Relaxed structures from a DFT study of the aqueous oxidation of the Ga-As bond of Ga(OH)2(H2O)-AsH2 (a cluster model of GaAs) by H2O2 with H3O⁺; 3 further explicit waters, its parts already together

They can include metastable forms and fragments. Learned potentials proposed many of the starting structures.

The reactants' complex (1 As, 1 Ga, 17 H and 9 O atoms, charge +1, singlet), relaxed in B3LYP-D4 in a continuum of water:
28
pbc="F F F"
O -0.701 -2.214 -1.548
Ga -0.45 -0.387 -1.777
O -1.646 0.122 -0.291
O 1.308 -0.082 -0.951
As -0.695 1.037 -3.706
O -1.53 -1.885 1.526
O -0.663 -2.904 0.981
O -0.589 2.048 1.158
O 0.009 -0.065 2.833
O 1.767 -1.44 1.223
O 1.603 2.538 -0.418
H -0.214 -2.758 -2.184
H -1.725 -0.626 0.363
H 2.434 2.844 -0.02
H 1.505 -0.605 -0.1
H 0.196 0.128 -4.549
H -1.971 0.325 -4.147
H 1.496 0.878 -0.766
H -0.678 -2.695 -0.01
H -1.317 0.913 0.237
H 0.197 2.359 0.647
H -1.096 2.839 1.397
H -0.211 0.778 2.37
H -0.035 0.12 3.783
H 1.357 -0.876 1.917
H 1.108 -2.16 1.133
H 1.466 3.103 -1.196
H -0.925 -1.334 2.096

The products' complex (1 As, 1 Ga, 17 H and 9 O atoms, charge +1, singlet), relaxed in B3LYP-D4 in a continuum of water:
28
pbc="F F F"
O 2.398 0.699 0.982
Ga 0.705 0.89 0.32
O -0.045 2.542 0.083
O -0.574 -0.054 1.391
As 2.076 -0.376 -2.58
O -2.662 2.588 -0.552
O 0.73 -0.159 -1.268
O 0.254 -2.464 1.762
O -1.546 -1.158 -1.925
O -2.874 0.024 0.146
O 2.861 -1.954 1.272
H 2.568 1.257 1.756
H 0.525 3.141 -0.423
H -0.295 -1.02 1.578
H -1.695 2.647 -0.327
H 3.069 -1.006 -1.608
H 2.647 1.02 -2.355
H -3.1 3.234 0.023
H -0.165 -0.55 -1.57
H 1.232 -2.367 1.6
H 0.17 -2.785 2.673
H -1.501 -0.068 0.99
H -2.944 0.993 -0.088
H -2.153 -0.786 -1.24
H -3.71 -0.23 0.566
H -1.876 -0.826 -2.774
H 2.77 -0.969 1.176
H 3.138 -2.263 0.396

An intermediate (1 As, 1 Ga, 17 H and 9 O atoms, charge +1, singlet), relaxed in B3LYP-D4 in a continuum of water:
28
pbc="F F F"
O -0.568 1.043 -1.334
Ga 0.028 -0.79 -1.593
O -0.442 -1.342 -3.264
O -1.098 -1.795 -0.414
As 2.322 -0.816 -0.731
O 0.729 0.492 2.148
O 2.583 0.551 0.286
O -3.297 -0.608 0.278
O -1.572 1.381 1.068
O 1.498 2.561 -1.021
O 0.027 -2.111 1.884
H 0.225 1.688 -1.319
H 0.176 -1.019 -3.939
H -0.67 -1.966 0.5
H -2.004 -1.373 -0.218
H 3.37 -0.799 -1.812
H 2.644 -2.058 0.056
H 1.084 0.834 2.982
H 1.475 0.559 1.466
H -1.027 1.197 -0.448
H -3.844 -0.289 -0.456
H -2.84 0.191 0.632
H -0.753 1.12 1.571
H -1.776 2.294 1.324
H 2.011 1.852 -0.517
H 2.026 2.762 -1.808
H 0.291 -1.18 2.105
H -0.599 -2.378 2.574

An intermediate (1 As, 1 Ga, 17 H and 9 O atoms, charge +1, singlet), relaxed in B3LYP-D4 in a continuum of water:
28
pbc="F F F"
O -0.26 1.013 -1.482
Ga -0.42 -0.903 -1.616
O -1.492 -1.378 -3.014
O -1.09 -1.481 0.012
As 1.988 -1.512 -1.761
O 0.451 1.085 2.469
O 2.812 -1.028 -0.253
O 1.71 1.619 0.083
O -2.061 0.489 1.571
O 1.097 -1.541 1.702
O -2.412 2.137 -0.552
H -1.095 1.495 -1.16
H -1.093 -1.158 -3.87
H -1.614 -2.294 -0.066
H 0.284 -1.626 1.147
H 2.836 -0.802 -2.769
H 2.338 -2.962 -1.936
H 0.502 1.57 3.306
H -0.511 0.962 2.272
H 0.512 1.304 -0.877
H 2.267 0.82 -0.026
H 1.314 1.519 0.982
H -1.788 -0.3 1.028
H -2.764 0.182 2.163
H 0.984 -0.666 2.133
H 2.215 -1.265 0.526
H -2.419 1.646 0.309
H -2.292 3.071 -0.32

A reactant or product on its own (11 H and 6 O atoms, charge +1, singlet), relaxed in B3LYP-D4 in a continuum of water:
17
pbc="F F F"
O -1.202 0.697 0.683
O 1.093 1.021 1.71
O -0.906 -1.887 0.752
O 1.754 -0.151 -0.723
O 1.367 -1.532 -0.847
O -0.467 1.117 -1.801
H -1.03 0.915 -0.289
H -0.317 0.938 1.17
H 1.542 0.603 0.938
H 1.441 1.926 1.759
H -1.56 -2.461 0.319
H -0.789 -2.252 1.645
H 1.056 0.325 -1.238
H 0.617 -1.632 -0.211
H -0.969 0.65 -2.489
H -0.403 2.038 -2.106
H -1.227 -0.316 0.729
